Relaxed point defects in Pd2TaCu (I4/mmm)

Each is one defect in a periodic cell, named by the atoms that it adds and removes. Nearby atoms may have rearranged, and its site needn't be the most stable one. Unless it was free, the lattice is the bulk crystal's, which may come from another functional.

One Cu vacancy (Cu15Pd32Ta16), relaxed in r2SCAN:
63
Lattice="7.7332 7.7332 0 0 -7.7332 7.7652 15.4664 -15.4664 15.5304" pbc="T T T"
Ta 3.867 3.867 0
Cu 3.867 -3.867 3.883
Ta 5.796 -1.937 3.883
Cu 7.733 0 3.883
Ta 9.67 1.937 3.883
Pd 5.802 -3.874 5.818
Pd 7.733 -1.937 5.815
Pd 5.796 0 5.815
Pd 9.67 0 5.815
Pd 7.733 1.937 5.815
Pd 11.607 1.932 5.818
Ta 3.867 -7.733 7.765
Ta 7.733 -7.733 7.774
Cu 1.935 -5.799 7.753
Cu 5.799 -5.799 7.778
Cu 9.668 -5.799 7.778
Ta 7.733 -3.867 7.765
Ta 11.6 -3.867 7.765
Cu 5.799 -1.935 7.753
Cu 9.668 -1.935 7.753
Cu 13.532 -1.935 7.778
Ta 7.733 0 7.756
Pd 3.859 -9.665 9.712
Pd 7.733 -9.67 9.716
Pd 5.796 -7.733 9.716
Pd 9.67 -7.733 9.716
Pd 7.733 -5.796 9.716
Pd 11.607 -5.802 9.712
Pd 9.665 -3.859 9.712
Pd 13.535 -3.874 9.712
Cu 11.6 -11.6 11.648
Ta 9.67 -9.67 11.648
Ta 13.585 -9.615 11.648
Cu 11.616 -7.733 11.648
Ta 13.585 -5.851 11.648
Ta 17.348 -5.851 11.648
Cu 15.466 -3.883 11.648
Pd 9.665 -11.607 13.584
Pd 13.535 -11.592 13.584
Pd 11.607 -9.665 13.584
Pd 15.466 -9.648 13.592
Pd 13.551 -7.733 13.592
Pd 17.382 -7.733 13.592
Pd 15.466 -5.818 13.592
Pd 19.325 -5.802 13.584
Ta 11.6 -15.466 15.53
Cu 13.532 -13.532 15.518
Ta 15.466 -11.6 15.53
Cu 17.401 -9.668 15.543
Pd 11.607 -17.398 17.477
Pd 15.466 -17.382 17.469
Pd 13.551 -15.466 17.469
Pd 17.382 -15.466 17.469
Pd 15.466 -13.551 17.469
Pd 19.325 -13.535 17.477
Pd 17.398 -11.607 17.477
Pd 21.268 -11.592 17.477
Cu 15.466 -19.317 19.413
Ta 17.348 -17.348 19.413
Cu 19.317 -15.466 19.413
Ta 21.263 -13.529 19.413
Pd 17.398 -19.325 21.349
Pd 19.325 -17.398 21.349
